Relaxed structures: R3m MoS2(0001) on Imma Zn2SnO4(101) [spinel (111)]

8 cells of MoS2(0001) on 2 of Zn2SnO4(101), with [1-210] along [1-1-1]; the film is strained by −1.9% and −4.4% in the plane and +2.0% along its normal. The learned potential PET-MAD placed the film on the substrate, for up to three pairs of terminations. DFT then relaxed up to 6 Å on each side of the interface, with the rest of the substrate held and the rest of the film rigid, and the same atoms of each slab alone.

The interface (32 Mo, 80 O, 64 S, 20 Sn and 40 Zn atoms), relaxed in r2SCAN+rVV10:
236
Lattice="-2.939 5.3651 0 -9.2958 -5.3651 0 0 0 61.44" pbc="T T F"
Zn -8.636 -0.339 6.798
Zn -8.955 -3.844 7.633
Zn -5.716 1.658 7.61
O -8.888 -1.935 7.715
O -10.181 0.592 7.69
O -7.394 0.719 7.68
O -4.175 0.649 7.819
O -5.74 3.475 7.802
O -1.223 0.619 7.856
O -2.545 3.327 7.891
O -5.854 -1.99 7.951
Zn -4.16 4.213 8.777
Sn -4.255 -1.083 8.891
Sn -2.668 1.545 8.895
Sn -10.418 -1.152 8.988
Sn -8.783 1.63 8.97
Zn -7.268 -1.124 9.137
O -8.858 -0.188 10.028
O -10.462 -2.86 10.137
O -11.836 -0.321 10.147
O -2.789 -0.178 10.098
O -7.302 2.487 10.124
O -4.04 2.52 10.11
O -7.276 -2.903 10.155
O -5.735 -0.325 10.166
Zn -5.608 1.558 10.744
Zn -8.883 -3.858 10.776
Zn -5.777 -1.985 11.428
Zn -2.704 3.379 11.39
Zn -8.966 -0.125 12.117
Zn -2.848 -0.125 12.117
O -8.915 -3.779 12.736
O -10.571 -1.108 12.726
O -7.317 -1.101 12.73
O -4.454 -1.108 12.726
O -5.736 1.586 12.736
O -8.874 1.756 12.726
O -2.757 1.756 12.726
O -4.139 4.264 12.73
Zn -10.49 -2.845 13.884
Sn -7.432 -2.845 13.884
Sn -11.96 -0.163 13.884
Sn -5.843 -0.163 13.884
Zn -7.312 2.52 13.884
Sn -4.253 2.52 13.884
O -8.928 -2.082 15.043
O -5.949 -1.912 15.032
O -10.485 0.775 15.038
O -7.231 0.782 15.043
O -4.368 0.775 15.038
O -1.114 0.782 15.043
O -5.75 3.283 15.043
O -2.77 3.453 15.032
Zn -8.837 -0.201 15.651
Zn -2.72 -0.201 15.651
Zn -9.027 -3.712 16.346
Zn -5.848 1.653 16.346
Zn -6.038 -1.859 17.04
Zn -2.86 3.506 17.04
O -7.644 -2.842 17.649
O -12.065 0.022 17.649
O -5.947 0.022 17.649
O -4.466 2.523 17.649
O -10.508 -2.835 17.653
O -8.927 -0.148 17.66
O -2.809 -0.148 17.66
O -7.329 2.53 17.653
Sn -9.033 -1.897 18.807
Zn -10.502 0.786 18.807
Sn -7.444 0.786 18.807
Zn -4.385 0.786 18.807
Sn -1.326 0.786 18.807
Sn -5.854 3.468 18.807
O -9.139 -3.646 19.955
O -10.421 -0.952 19.966
O -7.558 -0.959 19.962
O -4.304 -0.952 19.966
O -8.94 1.549 19.966
O -2.822 1.549 19.966
O -5.96 1.719 19.955
O -4.379 4.406 19.962
Zn -5.91 -1.935 20.574
Zn -2.731 3.43 20.574
Zn -9.039 -0.081 21.269
Zn -2.921 -0.081 21.269
Zn -9.229 -3.593 21.964
Zn -6.05 1.772 21.964
O -5.999 -1.882 22.583
O -9.137 -1.712 22.572
O -3.02 -1.712 22.572
O -10.52 0.796 22.576
O -7.656 0.789 22.572
O -4.402 0.796 22.576
O -1.538 0.789 22.572
O -2.821 3.483 22.583
Sn -10.634 -0.949 23.73
Zn -7.575 -0.949 23.73
Sn -4.516 -0.949 23.73
Sn -9.044 1.734 23.73
Sn -2.927 1.734 23.73
Zn -4.397 4.417 23.73
O -10.748 -2.693 24.885
O -7.494 -2.686 24.889
O -12.13 -0.185 24.889
O -6.013 -0.185 24.889
O -9.151 -0.015 24.878
O -3.033 -0.015 24.878
O -7.57 2.672 24.885
O -4.316 2.679 24.889
Zn -5.916 1.7 25.477
Zn -9.101 -3.673 25.57
Zn -6.161 -1.825 26.183
Zn -2.873 3.567 26.222
Zn -3.071 0.059 26.837
Zn -9.278 0.025 26.865
O -4.684 -0.909 27.446
O -6.239 -3.461 27.483
O -10.848 -0.929 27.543
O -7.613 -0.931 27.493
O -6.011 1.756 27.513
O -3.016 1.9 27.483
O -4.409 4.453 27.49
O -9.187 -3.605 27.575
Zn -4.675 -2.673 28.52
Sn -6.109 -0.035 28.593
Sn -4.484 2.712 28.593
Sn -7.704 -2.688 28.746
Sn -9.291 -5.344 28.754
Zn -10.747 -2.657 28.85
O -6.141 -1.747 29.697
O -7.785 -4.429 29.84
O -7.478 0.949 29.805
O -1.438 0.933 29.832
O -4.704 0.978 29.84
O -6.031 3.454 29.788
O -3.071 3.598 29.759
O -9.168 -1.885 29.862
Zn -9.118 -0.036 29.991
Zn -3.023 -0.007 29.995
Zn -6.202 1.888 30.906
S -7.718 -2.672 32.674
S -4.676 -2.657 32.729
S -9.184 0.011 32.701
S -6.125 -0.001 32.719
S -3.068 0.015 32.701
S -0.009 0.015 32.661
S -4.523 2.703 32.705
S -1.474 2.691 32.657
Mo -9.258 -3.569 34.259
Mo -6.214 -3.569 34.288
Mo -10.737 -0.894 34.262
Mo -7.67 -0.898 34.285
Mo -4.604 -0.876 34.301
Mo -1.542 -0.877 34.273
Mo -6.076 1.797 34.315
Mo -3.008 1.801 34.274
S -9.3 -5.349 35.856
S -10.767 -2.669 35.856
S -7.73 -2.678 35.87
S -4.665 -2.669 35.885
S -9.198 0.003 35.863
S -6.131 0.008 35.888
S -3.053 0.022 35.873
S -4.521 2.705 35.873
S -7.785 -4.439 39.011
S -9.254 -1.757 39.011
S -6.196 -1.757 39.011
S -3.137 -1.757 39.011
S -7.665 0.926 39.011
S -4.606 0.926 39.011
S -1.548 0.926 39.011
S -3.017 3.608 39.011
Mo -7.738 -2.655 40.597
Mo -4.68 -2.655 40.597
Mo -9.208 0.027 40.597
Mo -6.149 0.027 40.597
Mo -3.091 0.027 40.597
Mo -0.032 0.027 40.597
Mo -4.56 2.71 40.597
Mo -1.501 2.71 40.597
S -7.786 -4.441 42.182
S -9.256 -1.758 42.182
S -6.197 -1.758 42.182
S -3.138 -1.758 42.182
S -7.667 0.925 42.182
S -4.608 0.925 42.182
S -1.549 0.925 42.182
S -3.019 3.607 42.182
S -9.294 -3.545 45.339
S -6.236 -3.545 45.339
S -10.764 -0.863 45.339
S -7.705 -0.863 45.339
S -4.646 -0.863 45.339
S -1.588 -0.863 45.339
S -6.116 1.82 45.339
S -3.057 1.82 45.339
Mo -7.778 -4.444 46.925
Mo -9.248 -1.761 46.925
Mo -6.189 -1.761 46.925
Mo -3.13 -1.761 46.925
Mo -7.659 0.922 46.925
Mo -4.6 0.922 46.925
Mo -1.541 0.922 46.925
Mo -3.011 3.604 46.925
S -9.296 -3.546 48.511
S -6.237 -3.546 48.511
S -10.765 -0.864 48.511
S -7.706 -0.864 48.511
S -4.648 -0.864 48.511
S -1.589 -0.864 48.511
S -6.117 1.819 48.511
S -3.058 1.819 48.511
S -7.778 -2.63 51.547
S -4.719 -2.63 51.547
S -9.248 0.052 51.547
S -6.189 0.052 51.547
S -3.13 0.052 51.547
S -0.071 0.052 51.547
S -4.6 2.735 51.547
S -1.541 2.735 51.547
Mo -9.32 -3.527 53.131
Mo -6.261 -3.527 53.131
Mo -10.789 -0.844 53.131
Mo -7.731 -0.844 53.131
Mo -4.672 -0.844 53.131
Mo -1.613 -0.844 53.131
Mo -6.141 1.838 53.131
Mo -3.083 1.838 53.131
S -7.778 -2.631 54.718
S -4.719 -2.631 54.718
S -9.248 0.052 54.718
S -6.189 0.052 54.718
S -3.13 0.052 54.718
S -0.072 0.052 54.718
S -4.6 2.734 54.718
S -1.541 2.734 54.718

The strained slab of R3m MoS2(0001) alone (32 Mo and 64 S atoms), relaxed in r2SCAN+rVV10:
96
Lattice="-2.939 5.3651 0 -9.2958 -5.3651 0 0 0 35.84" pbc="T T F"
S -9.306 -5.34 6.965
S -10.776 -2.658 6.964
S -7.717 -2.657 6.964
S -4.658 -2.657 6.964
S -9.186 0.026 6.964
S -6.128 0.025 6.964
S -3.069 0.026 6.964
S -4.539 2.709 6.964
Mo -9.261 -3.557 8.55
Mo -6.202 -3.557 8.55
Mo -10.73 -0.874 8.549
Mo -7.672 -0.874 8.55
Mo -4.613 -0.874 8.55
Mo -1.555 -0.874 8.55
Mo -6.083 1.808 8.55
Mo -3.024 1.809 8.55
S -9.307 -5.34 10.134
S -10.777 -2.656 10.134
S -7.718 -2.657 10.135
S -4.659 -2.657 10.134
S -9.188 0.026 10.134
S -6.129 0.026 10.134
S -3.071 0.027 10.134
S -4.54 2.709 10.135
S -7.802 -4.412 13.169
S -9.272 -1.73 13.169
S -6.213 -1.73 13.169
S -3.154 -1.73 13.169
S -7.683 0.953 13.169
S -4.624 0.953 13.169
S -1.565 0.953 13.169
S -3.035 3.635 13.169
Mo -7.756 -2.628 14.755
Mo -4.697 -2.628 14.755
Mo -9.225 0.054 14.755
Mo -6.167 0.054 14.755
Mo -3.108 0.054 14.755
Mo -0.049 0.054 14.755
Mo -4.577 2.737 14.755
Mo -1.519 2.737 14.755
S -7.804 -4.413 16.341
S -9.273 -1.731 16.341
S -6.214 -1.731 16.341
S -3.156 -1.731 16.341
S -7.684 0.952 16.341
S -4.625 0.952 16.341
S -1.567 0.952 16.341
S -3.036 3.634 16.341
S -9.312 -3.518 19.498
S -6.253 -3.518 19.498
S -10.781 -0.836 19.498
S -7.723 -0.836 19.498
S -4.664 -0.836 19.498
S -1.605 -0.836 19.498
S -6.133 1.847 19.498
S -3.075 1.847 19.498
Mo -7.796 -4.417 21.084
Mo -9.265 -1.734 21.084
Mo -6.207 -1.734 21.084
Mo -3.148 -1.734 21.084
Mo -7.676 0.949 21.084
Mo -4.617 0.949 21.084
Mo -1.559 0.949 21.084
Mo -3.028 3.631 21.084
S -9.313 -3.519 22.669
S -6.254 -3.519 22.669
S -10.783 -0.837 22.669
S -7.724 -0.837 22.669
S -4.665 -0.837 22.669
S -1.607 -0.837 22.669
S -6.135 1.846 22.669
S -3.076 1.846 22.669
S -7.796 -2.603 25.705
S -4.737 -2.603 25.705
S -9.265 0.079 25.705
S -6.206 0.079 25.705
S -3.148 0.079 25.705
S -0.089 0.079 25.705
S -4.617 2.762 25.705
S -1.558 2.762 25.705
Mo -9.337 -3.5 27.29
Mo -6.279 -3.5 27.29
Mo -10.807 -0.817 27.29
Mo -7.748 -0.817 27.29
Mo -4.689 -0.817 27.29
Mo -1.631 -0.817 27.29
Mo -6.159 1.865 27.29
Mo -3.1 1.865 27.29
S -7.796 -2.604 28.876
S -4.737 -2.604 28.876
S -9.265 0.079 28.876
S -6.207 0.079 28.876
S -3.148 0.079 28.876
S -0.089 0.079 28.876
S -4.617 2.761 28.876
S -1.559 2.761 28.876
